Relaxed point defects in Hf2Ti3Ge4 (Pnma)

Each is one defect in a periodic cell, named by the atoms that it adds and removes. Nearby atoms may have rearranged, and its site needn't be the most stable one. Unless it was free, the lattice is the bulk crystal's, which may come from another functional.

One Hf vacancy (Ge32Hf15Ti24), relaxed in r2SCAN:
71
Lattice="-6.7639 0 6.8679 13.5277 0 0 0 12.9938 0" pbc="T T T"
Ti 4.545 9.734 0.019
Ti 11.309 9.746 0.015
Ge 4.643 7.02 0.279
Ge 11.396 7.025 0.281
Ge 4.57 12.435 0.262
Ge 11.382 12.479 0.278
Ge 0.285 9.738 0.828
Ge 7.068 9.764 0.821
Ge 4.686 3.232 1.004
Ge 11.417 3.243 0.995
Ti 2.349 8.131 1.144
Ti 9.103 8.134 1.143
Ti 2.313 11.351 1.143
Hf -0.061 1.218 1.212
Hf -0.065 5.271 1.205
Hf 6.718 5.277 1.215
Ti 9.136 11.353 1.162
Hf 3.337 1.226 2.228
Hf 10.067 1.216 2.233
Hf 3.314 5.285 2.215
Hf 10.076 5.269 2.228
Ti -1.037 8.121 2.286
Ti 5.733 8.145 2.277
Ti -1.046 11.367 2.282
Ti 5.72 11.398 2.269
Ge 7.976 3.144 2.387
Ge 1.277 3.247 2.442
Ge 10.45 9.731 2.607
Ge 3.685 9.759 2.599
Ge 1.258 7.027 3.148
Ge 8.021 7.021 3.152
Ge 1.26 12.469 3.154
Ge 8.024 12.458 3.166
Ti 1.165 9.744 3.405
Ti 7.929 9.752 3.407
Ti -1.158 3.248 3.458
Ti 5.602 3.254 3.457
Ge -1.246 0.529 3.728
Ge 5.531 0.529 3.715
Ge -1.255 5.965 3.714
Ge 5.515 5.975 3.709
Ge -3.683 3.257 4.247
Ge 3.091 3.269 4.259
Ge -1.264 9.738 4.414
Ge 5.502 9.758 4.415
Ti 1.07 1.635 4.584
Ti 7.811 1.628 4.582
Ti 1.034 4.872 4.575
Ti 7.809 4.856 4.573
Hf -3.311 7.714 4.642
Hf 3.453 7.726 4.639
Hf -3.327 11.753 4.638
Hf 3.463 11.783 4.643
Hf 0.041 11.76 5.644
Ti -2.336 1.642 5.741
Ti 4.395 1.625 5.719
Ti -2.324 4.853 5.738
Ti 4.431 4.874 5.721
Hf 0.073 7.721 5.655
Hf 6.828 7.717 5.651
Hf 6.832 11.77 5.674
Ge -4.655 9.732 5.88
Ge 2.119 9.755 5.874
Ge -0.275 3.246 6.043
Ge 6.466 3.241 6.04
Ge -4.633 0.521 6.59
Ge -4.632 5.967 6.578
Ge 2.142 5.972 6.584
Ge 1.999 0.555 6.687
Ti -4.538 3.253 6.842
Ti 2.227 3.254 6.847

One Ti vacancy (Ge32Hf16Ti23), relaxed in r2SCAN:
71
Lattice="-6.7639 0 6.8679 13.5277 0 0 0 12.9938 0" pbc="T T T"
Ti 4.541 9.747 0.021
Ti 11.299 9.743 0.017
Ge 11.38 12.527 0.205
Ge 4.629 7.028 0.284
Ge 11.386 7.003 0.274
Ge 4.635 12.47 0.293
Ge 0.283 9.754 0.827
Ge 7.057 9.763 0.84
Ge 11.411 3.182 0.944
Ge 4.653 3.249 0.995
Ti 2.33 8.127 1.146
Ti 2.343 11.356 1.145
Ti 9.129 11.383 1.126
Hf 6.717 1.201 1.206
Hf -0.076 5.245 1.2
Hf 6.698 5.3 1.202
Ti 9.099 8.13 1.151
Hf -0.029 1.242 1.259
Hf 3.347 1.203 2.226
Hf 3.309 5.274 2.234
Hf 10.096 5.261 2.217
Ti -1.075 11.399 2.244
Hf 10.071 1.223 2.254
Ti -1.047 8.13 2.277
Ti 5.728 8.125 2.288
Ti 5.704 11.381 2.319
Ge 8.027 3.257 2.438
Ge 1.314 3.26 2.477
Ge 3.673 9.738 2.606
Ge 10.438 9.752 2.6
Ge 1.239 7.014 3.149
Ge 1.253 12.472 3.142
Ge 7.994 12.459 3.135
Ge 8.02 7.015 3.159
Ti -1.151 3.245 3.449
Ti 5.605 3.241 3.45
Ti 1.157 9.745 3.404
Ti 7.924 9.746 3.413
Ge -1.258 0.521 3.725
Ge -1.236 5.965 3.716
Ge 5.506 5.967 3.716
Ge 5.496 0.608 3.865
Ge 3.161 3.073 4.349
Ge -3.669 3.26 4.26
Ge 5.492 9.737 4.425
Ge -1.267 9.756 4.416
Ti 1.006 1.62 4.596
Ti 7.826 1.636 4.564
Ti 1.073 4.845 4.581
Ti 7.783 4.847 4.595
Hf -3.308 7.716 4.637
Hf 3.436 7.709 4.635
Hf 3.442 11.75 4.634
Hf -3.327 11.782 4.632
Hf 6.83 11.766 5.649
Ti -2.345 1.637 5.722
Ti 4.41 4.818 5.7
Ti -2.341 4.867 5.724
Hf 0.071 7.718 5.664
Hf 6.824 7.71 5.664
Hf 0.064 11.78 5.666
Ge -4.651 9.74 5.874
Ge 2.11 9.742 5.877
Ge 6.436 3.201 6.028
Ge -0.291 3.257 6.05
Ge -4.639 0.516 6.578
Ge 2.173 0.553 6.564
Ge -4.635 5.963 6.591
Ge 2.146 5.967 6.586
Ti 2.214 3.238 6.849
Ti -4.552 3.243 6.855

One Ge vacancy (Ge31Hf16Ti24), relaxed in r2SCAN:
71
Lattice="-6.7639 0 6.8679 13.5277 0 0 0 12.9938 0" pbc="T T T"
Ti 4.539 9.745 0.022
Ti 11.301 9.745 0.024
Ge 4.618 7.023 0.284
Ge 11.377 7.017 0.287
Ge 4.618 12.468 0.284
Ge 11.377 12.474 0.287
Ge 0.281 9.745 0.823
Ge 7.055 9.745 0.834
Ge 11.572 3.248 0.937
Ge 4.625 3.248 0.958
Ti 2.318 8.117 1.13
Ti 2.318 11.374 1.13
Hf 6.703 1.208 1.179
Hf 6.703 5.288 1.179
Ti 9.089 8.113 1.163
Ti 9.089 11.378 1.163
Hf -0.052 1.163 1.26
Hf -0.052 5.334 1.26
Hf 3.301 1.222 2.213
Hf 10.099 1.277 2.216
Hf 10.099 5.22 2.216
Hf 3.301 5.275 2.213
Ti -1.039 8.124 2.291
Ti 5.735 8.12 2.291
Ti -1.039 11.367 2.291
Ti 5.735 11.371 2.291
Ge 1.245 3.248 2.426
Ge 8.025 3.248 2.399
Ge 3.675 9.745 2.595
Ge 10.437 9.745 2.608
Ge 1.255 7.032 3.164
Ge 8.023 6.971 3.175
Ge 1.255 12.459 3.164
Ge 8.023 12.52 3.175
Ti 5.596 3.248 3.357
Ti 1.163 9.745 3.412
Ti 7.921 9.745 3.406
Ti -1.167 3.248 3.472
Ge -1.261 0.527 3.73
Ge 5.496 0.543 3.696
Ge -1.261 5.97 3.73
Ge 5.496 5.954 3.696
Ge 3.116 3.248 4.248
Ge -3.698 3.248 4.268
Ge -1.263 9.745 4.432
Ge 5.504 9.745 4.427
Ti 1.053 1.639 4.579
Ti 7.701 1.75 4.6
Ti 7.701 4.746 4.6
Ti 1.053 4.858 4.579
Hf 3.455 7.719 4.643
Hf 3.455 11.772 4.643
Hf -3.318 7.723 4.652
Hf -3.318 11.768 4.652
Ti -2.346 1.636 5.723
Ti 4.533 1.695 5.735
Ti 4.533 4.802 5.735
Ti -2.346 4.861 5.723
Hf 0.071 7.707 5.675
Hf 6.81 7.69 5.669
Hf 0.071 11.784 5.675
Hf 6.81 11.801 5.669
Ge -4.671 9.745 5.878
Ge 2.113 9.745 5.889
Ge -0.283 3.248 6.034
Ge 2.187 0.545 6.577
Ge -4.667 0.565 6.57
Ge -4.667 5.932 6.57
Ge 2.187 5.951 6.577
Ti -4.591 3.248 6.817
Ti 2.265 3.248 6.833
